Relaxed structures from a DFT study of gaseous Te(SiH3); name: (silyl)tellurium

They can include metastable forms and fragments. An ion may have rearranged or come apart. Learned potentials proposed many of the starting structures.

The neutral form of Te(SiH3) (3 H, 1 Si and 1 Te atoms, doublet), relaxed in ωB97X-D3(BJ):
5
pbc="F F F"
Te 0.48 0.338 -2.188
Si -0.025 -0.018 0.196
H -1.241 -0.865 0.219
H 1.083 -0.718 0.885
H -0.297 1.263 0.888

The cation of Te(SiH3) (3 H, 1 Si and 1 Te atoms, charge +1, triplet), relaxed in ωB97X-D3(BJ):
5
pbc="F F F"
Te 0.537 0.356 -2.144
Si -0.078 -0.052 0.311
H -1.278 -0.897 0.197
H 1.126 -0.723 0.828
H -0.307 1.315 0.808

The anion of Te(SiH3) (3 H, 1 Si and 1 Te atoms, charge -1, singlet), relaxed in ωB97X-D3(BJ):
5
pbc="F F F"
Te 0.521 0.373 -2.217
Si -0.022 -0.016 0.092
H -1.227 -0.881 0.333
H 1.051 -0.694 0.897
H -0.322 1.218 0.896
